Relaxed structures from a DFT study of the etch step *HfF4 + HCl(g) → *HfF4-Cl + H (on 1 O) (HCl splitting its H-Cl bond) on amorphous HfO2 with 6.7 F per nm²

They can include metastable forms and reference structures, such as a clean host or a free molecule. Learned potentials proposed many of the starting structures, and made any amorphous part.

A slab (F8H6Hf28O55), relaxed in r2SCAN+rVV10 with the first 49 atoms held:
97
Lattice="11.0452 0 0 -0.3012 10.8186 0 0 0 27.5" pbc="T T F"
H 3.936 6.808 6
O 4.147 7.473 6.655
H 0.503 1.544 7.021
H 2.618 3.776 7.005
O 1.034 0.885 7.479
O 1.971 3.436 7.627
H 6.892 8.544 7.691
O 1.544 9.102 7.869
O 9.528 8.735 8.066
Hf 3.057 7.979 8.209
H 4.377 10.627 8.22
O 2.018 6.307 8.3
O 4.565 9.685 8.312
O 6.901 8.257 8.61
Hf -0.088 9.996 8.559
O 10.165 4.413 8.75
Hf 2.333 1.742 8.914
O 4.261 1.958 8.916
Hf 1.026 4.792 8.981
H 6.879 6.044 8.958
O 9.872 0.572 9.287
O 6.962 5.309 9.578
O 7.571 2.533 9.751
Hf 8.725 8.243 9.782
O 1.72 0.124 9.932
Hf 5.617 9.168 10.042
O 1.548 3.061 10.13
Hf 8.717 4.309 10.109
O 3.958 7.954 10.117
Hf 5.618 2.347 10.356
O 9.403 6.454 10.389
O 10.53 9.066 10.431
O 5.564 0.263 10.567
Hf 8.797 1.012 10.78
O 7.66 9.826 10.836
O 0.983 5.385 10.872
O 5.046 4.194 10.951
O 6.887 7.56 10.973
O 9.74 2.813 11.215
Hf 6.206 5.764 11.69
O 1.466 8.172 11.661
Hf 0.733 10.249 11.7
Hf -0.152 6.857 11.828
Hf 0.517 3.438 11.92
O 7.726 4.499 11.956
O 4.279 2.079 12.061
O 6.846 1.814 12.203
Hf 3.387 7.977 12.179
O 5.192 9.052 12.168
O 9.942 0.186 12.27
O 0.973 1.496 12.355
O 4.182 6.145 12.361
O 10.298 5.041 12.611
O 2.767 10.194 12.584
Hf 5.16 0.323 12.651
Hf 7.39 8.704 12.745
Hf 4.037 3.961 12.816
O 9.405 8.119 12.823
O 2.051 4.093 13.187
O 6.862 6.835 13.388
O 6.704 10.458 13.516
Hf 7.39 3.179 13.607
O 5.777 4.398 13.658
O 0.41 9.893 13.733
O 0.403 6.852 13.934
Hf 10.733 1.061 14.001
O 2.974 8.087 14.233
O 8.798 1.779 14.343
O -0.043 3.142 14.253
O 3.796 2.723 14.537
O 4.444 0.111 14.553
Hf 10.303 5.129 14.597
O 8.315 4.734 14.751
Hf 10.124 8.613 14.776
Hf 2.224 10.106 14.758
O 7.856 8.664 14.924
O 1.532 1.175 15.032
O 6.404 1.906 14.972
Hf 1.919 3.299 15.128
Hf 7.783 0.232 15.187
Hf 7.492 6.596 15.243
O 3.317 5.159 15.372
Hf 1.912 6.85 15.404
O 9.51 10.513 15.358
O 9.484 6.819 15.621
O 0.854 5.022 15.843
F 5.478 7.112 15.762
Hf 4.633 1.604 15.914
O 0.957 8.607 15.864
F 3.352 0.02 16.642
F 6.428 0.175 16.727
F 5.229 3.509 16.781
Hf 4.641 5.486 16.776
F 2.878 2.642 16.866
F 6.781 5.552 16.911
F 3.182 7.05 17.046
F 4.227 5.271 18.609

A slab (ClF8H7Hf28O55), relaxed in r2SCAN+rVV10 with the first 49 atoms held:
99
Lattice="11.0452 0 0 -0.3012 10.8186 0 0 0 27.5" pbc="T T F"
H 3.936 6.808 6
O 4.147 7.473 6.655
H 0.503 1.544 7.021
H 2.618 3.776 7.005
O 1.034 0.885 7.479
O 1.971 3.436 7.627
H 6.892 8.544 7.691
O 1.544 9.102 7.869
O 9.528 8.735 8.066
Hf 3.057 7.979 8.209
H 4.377 10.627 8.22
O 2.018 6.307 8.3
O 4.565 9.685 8.312
O 6.901 8.257 8.61
Hf -0.088 9.996 8.559
O 10.165 4.413 8.75
Hf 2.333 1.742 8.914
O 4.261 1.958 8.916
Hf 1.026 4.792 8.981
H 6.879 6.044 8.958
O 9.872 0.572 9.287
O 6.962 5.309 9.578
O 7.571 2.533 9.751
Hf 8.725 8.243 9.782
O 1.72 0.124 9.932
Hf 5.617 9.168 10.042
O 1.548 3.061 10.13
Hf 8.717 4.309 10.109
O 3.958 7.954 10.117
Hf 5.618 2.347 10.356
O 9.403 6.454 10.389
O 10.53 9.066 10.431
O 5.564 0.263 10.567
Hf 8.797 1.012 10.78
O 7.66 9.826 10.836
O 0.983 5.385 10.872
O 5.046 4.194 10.951
O 6.887 7.56 10.973
O 9.74 2.813 11.215
Hf 6.206 5.764 11.69
O 1.466 8.172 11.661
Hf 0.733 10.249 11.7
Hf -0.152 6.857 11.828
Hf 0.517 3.438 11.92
O 7.726 4.499 11.956
O 4.279 2.079 12.061
O 6.846 1.814 12.203
Hf 3.387 7.977 12.179
O 5.192 9.052 12.168
O 9.956 0.194 12.261
O 4.19 6.133 12.348
O 1.002 1.481 12.397
Hf 5.201 0.332 12.639
O 10.284 5.054 12.585
O 2.775 10.179 12.569
O 9.393 8.128 12.815
Hf 7.384 8.686 12.751
Hf 4.028 3.981 12.883
O 2.047 4.023 13.198
O 6.824 6.82 13.408
O 6.754 10.466 13.468
Hf 7.419 3.166 13.591
O 5.785 4.331 13.713
O 0.436 9.9 13.723
O 0.38 6.891 13.909
Hf 10.71 1.083 13.977
O -0.04 3.171 14.177
O 3.05 8.1 14.219
O 8.805 1.74 14.304
O 4.507 0 14.533
Hf 10.275 5.143 14.566
O 8.317 4.722 14.695
Hf 2.293 9.983 14.684
O 3.754 2.693 14.824
Hf 10.137 8.575 14.759
O 6.449 1.834 14.934
O 7.82 8.672 14.922
O 3.343 5.257 15.035
O 1.555 1.099 15.124
Hf 7.845 0.146 15.166
Hf 1.871 3.464 15.26
Hf 7.406 6.518 15.255
O 9.554 10.486 15.326
Hf 1.966 6.823 15.378
O 9.416 6.81 15.598
O 0.837 5.167 15.787
O 1.022 8.621 15.818
Hf 4.799 1.447 15.924
F 5.459 6.95 15.938
H 1.254 1.095 16.067
F 3.351 0.075 16.641
F 6.637 5.068 16.585
F 6.477 0.079 16.702
Hf 4.533 5.129 16.757
Cl 0.246 2.531 17.105
F 5.184 3.106 17.128
F 2.879 3.886 17.104
F 3.059 6.72 17.088
F 4.726 5.537 18.59

A slab (ClF8H7Hf28O55), relaxed in r2SCAN+rVV10 with the first 49 atoms held:
99
Lattice="11.0452 0 0 -0.3012 10.8186 0 0 0 27.5" pbc="T T F"
H 3.936 6.808 6
O 4.147 7.473 6.655
H 0.503 1.544 7.021
H 2.618 3.776 7.005
O 1.034 0.885 7.479
O 1.971 3.436 7.627
H 6.892 8.544 7.691
O 1.544 9.102 7.869
O 9.528 8.735 8.066
Hf 3.057 7.979 8.209
H 4.377 10.627 8.22
O 2.018 6.307 8.3
O 4.565 9.685 8.312
O 6.901 8.257 8.61
Hf -0.088 9.996 8.559
O 10.165 4.413 8.75
Hf 2.333 1.742 8.914
O 4.261 1.958 8.916
Hf 1.026 4.792 8.981
H 6.879 6.044 8.958
O 9.872 0.572 9.287
O 6.962 5.309 9.578
O 7.571 2.533 9.751
Hf 8.725 8.243 9.782
O 1.72 0.124 9.932
Hf 5.617 9.168 10.042
O 1.548 3.061 10.13
Hf 8.717 4.309 10.109
O 3.958 7.954 10.117
Hf 5.618 2.347 10.356
O 9.403 6.454 10.389
O 10.53 9.066 10.431
O 5.564 0.263 10.567
Hf 8.797 1.012 10.78
O 7.66 9.826 10.836
O 0.983 5.385 10.872
O 5.046 4.194 10.951
O 6.887 7.56 10.973
O 9.74 2.813 11.215
Hf 6.206 5.764 11.69
O 1.466 8.172 11.661
Hf 0.733 10.249 11.7
Hf -0.152 6.857 11.828
Hf 0.517 3.438 11.92
O 7.726 4.499 11.956
O 4.279 2.079 12.061
O 6.846 1.814 12.203
Hf 3.387 7.977 12.179
O 5.192 9.052 12.168
O 9.964 0.185 12.255
O 0.992 1.504 12.343
O 4.19 6.147 12.363
O 10.289 5.047 12.607
O 2.794 10.203 12.581
Hf 5.136 0.302 12.656
Hf 7.387 8.708 12.736
Hf 4.022 3.965 12.798
O 9.411 8.124 12.8
O 2.039 4.128 13.176
O 6.861 6.835 13.391
O 6.685 10.446 13.516
Hf 7.376 3.169 13.621
O 5.766 4.359 13.661
O 0.436 9.906 13.719
O 0.396 6.866 13.927
Hf 10.76 1.08 13.982
O -0.047 3.161 14.238
O 2.966 8.106 14.23
O 8.811 1.786 14.3
O 3.769 2.776 14.527
O 4.454 0.153 14.589
Hf 10.283 5.139 14.59
O 8.294 4.741 14.755
Hf 10.143 8.616 14.751
Hf 2.228 10.123 14.765
O 7.899 8.683 14.892
O 1.542 1.213 15.015
Hf 1.898 3.345 15.119
Hf 7.877 0.197 15.165
O 6.454 1.792 15.204
Hf 7.501 6.624 15.248
O 9.581 10.527 15.322
O 3.29 5.236 15.369
Hf 1.894 6.873 15.401
O 9.489 6.829 15.614
F 5.485 7.194 15.728
O 0.827 5.044 15.841
Hf 4.559 1.681 15.943
O 0.948 8.634 15.858
F 3.27 0.036 16.624
F 5.2 3.668 16.618
Hf 4.625 5.595 16.763
F 2.837 2.721 16.873
F 6.776 5.662 16.94
F 3.163 7.138 17.039
F 7.007 10.581 17.059
H 6.445 0.448 17.847
Cl 5.455 1.233 18.432
F 4.221 5.327 18.591

A slab (ClF8H7Hf28O55), relaxed in r2SCAN+rVV10 with the first 49 atoms held:
99
Lattice="11.0452 0 0 -0.3012 10.8186 0 0 0 27.5" pbc="T T F"
H 3.936 6.808 6
O 4.147 7.473 6.655
H 0.503 1.544 7.021
H 2.618 3.776 7.005
O 1.034 0.885 7.479
O 1.971 3.436 7.627
H 6.892 8.544 7.691
O 1.544 9.102 7.869
O 9.528 8.735 8.066
Hf 3.057 7.979 8.209
H 4.377 10.627 8.22
O 2.018 6.307 8.3
O 4.565 9.685 8.312
O 6.901 8.257 8.61
Hf -0.088 9.996 8.559
O 10.165 4.413 8.75
Hf 2.333 1.742 8.914
O 4.261 1.958 8.916
Hf 1.026 4.792 8.981
H 6.879 6.044 8.958
O 9.872 0.572 9.287
O 6.962 5.309 9.578
O 7.571 2.533 9.751
Hf 8.725 8.243 9.782
O 1.72 0.124 9.932
Hf 5.617 9.168 10.042
O 1.548 3.061 10.13
Hf 8.717 4.309 10.109
O 3.958 7.954 10.117
Hf 5.618 2.347 10.356
O 9.403 6.454 10.389
O 10.53 9.066 10.431
O 5.564 0.263 10.567
Hf 8.797 1.012 10.78
O 7.66 9.826 10.836
O 0.983 5.385 10.872
O 5.046 4.194 10.951
O 6.887 7.56 10.973
O 9.74 2.813 11.215
Hf 6.206 5.764 11.69
O 1.466 8.172 11.661
Hf 0.733 10.249 11.7
Hf -0.152 6.857 11.828
Hf 0.517 3.438 11.92
O 7.726 4.499 11.956
O 4.279 2.079 12.061
O 6.846 1.814 12.203
Hf 3.387 7.977 12.179
O 5.192 9.052 12.168
O 9.949 0.183 12.266
O 0.977 1.497 12.354
O 4.184 6.15 12.359
O 10.295 5.047 12.616
O 2.775 10.201 12.587
Hf 5.157 0.321 12.656
Hf 7.393 8.703 12.735
Hf 4.038 3.959 12.816
O 9.412 8.122 12.819
O 2.048 4.095 13.175
O 6.874 6.835 13.387
O 6.707 10.452 13.501
Hf 7.389 3.172 13.614
O 5.78 4.392 13.65
O 0.42 9.9 13.732
O 0.406 6.857 13.934
Hf 10.735 1.066 13.996
O -0.048 3.149 14.242
O 2.97 8.102 14.24
O 8.806 1.78 14.333
O 3.786 2.72 14.535
O 4.454 0.126 14.568
Hf 10.297 5.128 14.599
O 8.306 4.74 14.77
Hf 10.132 8.621 14.77
Hf 2.234 10.123 14.759
O 7.872 8.674 14.917
O 1.526 1.191 15.038
O 6.424 1.874 15.005
Hf 1.914 3.3 15.109
Hf 7.805 0.202 15.176
Hf 7.5 6.614 15.248
O 3.321 5.216 15.299
Hf 1.892 6.867 15.395
O 9.532 10.515 15.359
O 9.493 6.826 15.62
F 5.455 7.144 15.692
O 0.858 5.026 15.837
Hf 4.649 1.625 15.936
O 0.955 8.618 15.872
F 5.304 3.648 16.508
F 3.326 0.034 16.634
F 6.528 0.028 16.718
Hf 4.619 5.533 16.706
F 2.888 2.742 16.861
F 6.768 5.69 16.968
F 3.152 7.001 17.103
F 4.221 4.962 18.512
Cl 5.033 1.819 18.745
H 4.598 3.05 18.779

A slab (ClF8H7Hf28O55), relaxed in r2SCAN+rVV10 with the first 49 atoms held:
99
Lattice="11.0452 0 0 -0.3012 10.8186 0 0 0 27.5" pbc="T T F"
H 3.936 6.808 6
O 4.147 7.473 6.655
H 0.503 1.544 7.021
H 2.618 3.776 7.005
O 1.034 0.885 7.479
O 1.971 3.436 7.627
H 6.892 8.544 7.691
O 1.544 9.102 7.869
O 9.528 8.735 8.066
Hf 3.057 7.979 8.209
H 4.377 10.627 8.22
O 2.018 6.307 8.3
O 4.565 9.685 8.312
O 6.901 8.257 8.61
Hf -0.088 9.996 8.559
O 10.165 4.413 8.75
Hf 2.333 1.742 8.914
O 4.261 1.958 8.916
Hf 1.026 4.792 8.981
H 6.879 6.044 8.958
O 9.872 0.572 9.287
O 6.962 5.309 9.578
O 7.571 2.533 9.751
Hf 8.725 8.243 9.782
O 1.72 0.124 9.932
Hf 5.617 9.168 10.042
O 1.548 3.061 10.13
Hf 8.717 4.309 10.109
O 3.958 7.954 10.117
Hf 5.618 2.347 10.356
O 9.403 6.454 10.389
O 10.53 9.066 10.431
O 5.564 0.263 10.567
Hf 8.797 1.012 10.78
O 7.66 9.826 10.836
O 0.983 5.385 10.872
O 5.046 4.194 10.951
O 6.887 7.56 10.973
O 9.74 2.813 11.215
Hf 6.206 5.764 11.69
O 1.466 8.172 11.661
Hf 0.733 10.249 11.7
Hf -0.152 6.857 11.828
Hf 0.517 3.438 11.92
O 7.726 4.499 11.956
O 4.279 2.079 12.061
O 6.846 1.814 12.203
Hf 3.387 7.977 12.179
O 5.192 9.052 12.168
O 9.951 0.183 12.266
O 0.98 1.499 12.352
O 4.183 6.147 12.361
O 10.296 5.044 12.612
O 2.781 10.2 12.585
Hf 5.148 0.314 12.654
Hf 7.39 8.707 12.736
Hf 4.036 3.962 12.81
O 9.41 8.12 12.81
O 2.05 4.106 13.181
O 6.863 6.839 13.387
O 6.693 10.454 13.507
Hf 7.386 3.168 13.619
O 5.775 4.388 13.656
O 0.422 9.899 13.727
O 0.402 6.859 13.931
Hf 10.741 1.069 13.996
O -0.041 3.151 14.247
O 2.97 8.099 14.232
O 8.809 1.784 14.323
O 3.794 2.754 14.549
O 4.443 0.151 14.573
Hf 10.294 5.132 14.595
O 8.306 4.741 14.756
Hf 10.135 8.616 14.763
Hf 2.229 10.119 14.756
O 7.883 8.677 14.902
O 1.541 1.188 15.03
O 6.432 1.89 15.066
Hf 1.911 3.32 15.124
Hf 7.823 0.193 15.175
Hf 7.5 6.612 15.241
O 3.306 5.209 15.371
Hf 1.9 6.865 15.399
O 9.545 10.516 15.355
O 9.49 6.826 15.619
F 5.481 7.16 15.734
O 0.843 5.033 15.843
Hf 4.632 1.65 15.934
O 0.953 8.622 15.865
F 5.226 3.614 16.701
F 3.029 10.809 16.653
F 6.325 10.751 16.733
Hf 4.634 5.56 16.763
F 2.84 2.696 16.865
F 6.782 5.633 16.935
F 3.171 7.105 17.048
H 4.243 0.298 18.619
F 4.246 5.318 18.605
Cl 4.888 1.408 18.753

A slab (ClF8H7Hf28O55), relaxed in r2SCAN+rVV10 with the first 49 atoms held:
99
Lattice="11.0452 0 0 -0.3012 10.8186 0 0 0 27.5" pbc="T T F"
H 3.936 6.808 6
O 4.147 7.473 6.655
H 0.503 1.544 7.021
H 2.618 3.776 7.005
O 1.034 0.885 7.479
O 1.971 3.436 7.627
H 6.892 8.544 7.691
O 1.544 9.102 7.869
O 9.528 8.735 8.066
Hf 3.057 7.979 8.209
H 4.377 10.627 8.22
O 2.018 6.307 8.3
O 4.565 9.685 8.312
O 6.901 8.257 8.61
Hf -0.088 9.996 8.559
O 10.165 4.413 8.75
Hf 2.333 1.742 8.914
O 4.261 1.958 8.916
Hf 1.026 4.792 8.981
H 6.879 6.044 8.958
O 9.872 0.572 9.287
O 6.962 5.309 9.578
O 7.571 2.533 9.751
Hf 8.725 8.243 9.782
O 1.72 0.124 9.932
Hf 5.617 9.168 10.042
O 1.548 3.061 10.13
Hf 8.717 4.309 10.109
O 3.958 7.954 10.117
Hf 5.618 2.347 10.356
O 9.403 6.454 10.389
O 10.53 9.066 10.431
O 5.564 0.263 10.567
Hf 8.797 1.012 10.78
O 7.66 9.826 10.836
O 0.983 5.385 10.872
O 5.046 4.194 10.951
O 6.887 7.56 10.973
O 9.74 2.813 11.215
Hf 6.206 5.764 11.69
O 1.466 8.172 11.661
Hf 0.733 10.249 11.7
Hf -0.152 6.857 11.828
Hf 0.517 3.438 11.92
O 7.726 4.499 11.956
O 4.279 2.079 12.061
O 6.846 1.814 12.203
Hf 3.387 7.977 12.179
O 5.192 9.052 12.168
O 9.952 0.184 12.266
O 0.981 1.499 12.352
O 4.184 6.147 12.362
O 10.296 5.044 12.611
O 2.781 10.2 12.586
Hf 5.149 0.313 12.654
Hf 7.39 8.708 12.735
Hf 4.035 3.963 12.808
O 9.411 8.12 12.809
O 2.05 4.108 13.181
O 6.862 6.839 13.387
O 6.693 10.453 13.507
Hf 7.385 3.167 13.621
O 5.774 4.386 13.657
O 0.423 9.899 13.726
O 0.401 6.86 13.931
Hf 10.741 1.07 13.996
O -0.041 3.152 14.247
O 2.97 8.1 14.232
O 8.809 1.785 14.324
O 3.791 2.756 14.547
O 4.443 0.152 14.572
Hf 10.293 5.133 14.594
O 8.304 4.742 14.756
Hf 10.136 8.616 14.761
Hf 2.229 10.12 14.756
O 7.885 8.678 14.9
O 1.541 1.19 15.029
O 6.432 1.886 15.073
Hf 1.91 3.323 15.123
Hf 7.826 0.189 15.176
Hf 7.5 6.614 15.241
O 3.304 5.211 15.373
Hf 1.9 6.865 15.399
O 9.548 10.516 15.354
O 9.489 6.827 15.619
F 5.481 7.163 15.733
O 0.841 5.035 15.843
Hf 4.626 1.654 15.932
O 0.953 8.623 15.865
F 5.225 3.619 16.699
F 6.353 10.732 16.745
F 3.032 10.812 16.652
Hf 4.633 5.564 16.763
F 2.84 2.699 16.865
F 6.782 5.636 16.935
F 3.171 7.108 17.048
H 4.372 0.261 18.637
F 4.248 5.32 18.605
Cl 4.924 1.422 18.741
